Relaxed structures: Mo(110) on MgAl2O4(001) (spinel structure)

The metal film is strained to fit the substrate, and the learned potential PET-MAD placed it. DFT then relaxed the substrate's upper half and the film's two nearest planes, with the rest of the film rigid.

The substrate's slab alone (16 Al, 8 Mg and 32 O atoms), relaxed in r2SCAN+rVV10:
56
Lattice="5.7061 5.7061 0 -5.7061 5.7061 0 0 0 26.3573" pbc="T T F"
O 0 2.95 5.5
O 0.004 5.427 5.535
O -0.007 8.838 5.535
O -0.004 11.315 5.502
Mg -1.418 1.421 5.718
Mg 1.419 1.432 5.716
O -2.769 3.023 5.719
O 2.767 3.025 5.738
O -2.94 5.535 5.719
O 2.936 5.534 5.738
Al -1.378 4.291 5.783
Al 1.39 4.299 5.802
Al -1.391 9.967 5.802
Al 1.378 9.973 5.784
Mg -0.001 7.133 6.464
O -4.114 4.265 7.608
O -1.593 4.294 7.608
O 1.6 4.295 7.634
O 4.105 4.264 7.634
Al -2.826 5.7 7.714
O -4.065 7.128 7.731
O 4.064 7.136 7.731
Al 2.826 8.565 7.715
Al 2.828 5.705 7.757
O -1.541 7.128 7.762
O 1.539 7.137 7.762
Al -2.83 8.56 7.757
Mg 0 4.28 8.686
Mg 0 9.986 8.686
Al -1.424 1.452 9.616
O -2.848 5.819 9.613
O 2.85 5.922 9.643
Al -4.28 7.108 9.617
O -2.849 8.345 9.644
O 2.849 8.446 9.612
O 0.015 0.173 9.741
O -0.015 2.679 9.74
Al -1.42 7.106 9.66
Al 1.422 7.16 9.658
O -0.014 5.872 9.767
O 0.015 8.394 9.767
Mg -2.852 4.28 10.908
O -1.254 1.345 11.636
O 1.255 1.511 11.635
Al -0.019 2.888 11.571
Al -0.008 5.656 11.59
Al 0.015 8.608 11.591
Al 0.02 11.376 11.572
Mg 2.849 2.861 11.658
Mg 2.861 5.698 11.657
O 1.258 7.046 11.654
O -1.254 7.22 11.655
O -1.147 4.276 11.838
O 1.148 9.991 11.84
O 1.33 4.278 11.869
O -1.328 9.99 11.871

The strained film alone (36 Mo atoms), relaxed in r2SCAN+rVV10:
36
Lattice="5.7061 5.7061 0 -5.7061 5.7061 0 0 0 26.3573" pbc="T T F"
Mo -1.316 1.592 14.056
Mo 1.854 2.226 14.056
Mo -3.218 3.494 14.056
Mo -0.048 4.128 14.056
Mo 3.122 4.762 14.056
Mo -5.12 5.396 14.056
Mo -1.95 6.03 14.056
Mo 1.22 6.664 14.056
Mo -0.682 8.566 14.056
Mo 0.266 1.913 16.147
Mo -1.636 3.815 16.147
Mo 1.534 4.449 16.147
Mo 4.704 5.083 16.147
Mo -3.538 5.717 16.147
Mo -0.368 6.351 16.147
Mo 2.802 6.985 16.147
Mo -2.27 8.253 16.147
Mo 0.9 8.887 16.147
Mo -1.322 1.597 18.368
Mo 1.848 2.231 18.368
Mo -3.224 3.499 18.368
Mo -0.054 4.133 18.368
Mo 3.116 4.767 18.368
Mo -5.126 5.401 18.368
Mo -1.956 6.035 18.368
Mo 1.214 6.669 18.368
Mo -0.688 8.571 18.368
Mo 0.263 1.914 20.59
Mo -1.639 3.816 20.59
Mo 1.531 4.45 20.59
Mo 4.701 5.084 20.59
Mo -3.541 5.718 20.59
Mo -0.371 6.352 20.59
Mo 2.799 6.986 20.59
Mo -2.273 8.254 20.59
Mo 0.897 8.888 20.59
